Relaxed crystal structures

Mg2SCl2 (P-3m1), relaxed in r2SCAN+rVV10:
{"group": "P-3m1", "cell": {"a": 3.647, "c": 8.812}, "sites": [["Mg", "2d", "1/3", "2/3", 0.1712], ["S", "1a", 0, 0, 0], ["Cl", "2d", "1/3", "2/3", 0.6751]]}

Mg2Ga2Se4S (P-3m1), relaxed in r2SCAN+rVV10:
{"group": "P-3m1", "cell": {"a": 3.838, "c": 15.874}, "sites": [["Mg", "2d", "1/3", "2/3", 0.0936], ["Ga", "2d", "1/3", "2/3", 0.6725], ["Se", "2d", "1/3", "2/3", 0.3966], ["Se", "2d", "1/3", "2/3", 0.8175], ["S", "1a", 0, 0, 0]]}

Mg2In2S5 (P3m1), relaxed in r2SCAN+rVV10:
{"group": "P3m1", "cell": {"a": 3.907, "c": 15.162}, "sites": [["S", "1a", 0, 0, 0], ["In", "1b", "1/3", "2/3", 0.1082], ["S", "1c", "2/3", "1/3", 0.1892], ["Mg", "1c", "2/3", "1/3", 0.3637], ["S", "1b", "1/3", "2/3", 0.4048], ["S", "1c", "2/3", "1/3", 0.5888], ["In", "1b", "1/3", "2/3", 0.6559], ["S", "1b", "1/3", "2/3", 0.8171], ["Mg", "1c", "2/3", "1/3", 0.8912]]}
